Relaxed structures: GaP/GaAs on GaAs0.875P0.125(001)

Each layer is strained to the substrate's lattice, and an alloy is one quasirandom cell.

A superlattice of the two layers (As6Ga12P6), relaxed in r2SCAN:
24
Lattice="3.9768 0 0 0 3.9768 0 0 0 32.8073" pbc="T T T"
Ga 0 0 0.678
P 1.988 0 1.995
Ga 1.988 1.988 3.313
P 0 1.988 4.629
Ga 0 0 5.945
P 1.988 0 7.261
Ga 1.988 1.988 8.577
P 0 1.988 9.893
Ga 0 0 11.209
P 1.988 0 12.526
Ga 1.988 1.988 13.843
P 0 1.988 15.162
Ga 0 0 16.479
As 1.988 0 17.896
Ga 1.988 1.988 19.312
As 0 1.988 20.73
Ga 0 0 22.148
As 1.988 0 23.565
Ga 1.988 1.988 24.983
As 0 1.988 26.4
Ga 0 0 27.818
As 1.988 0 29.235
Ga 1.988 1.988 30.653
As 0 1.988 32.067
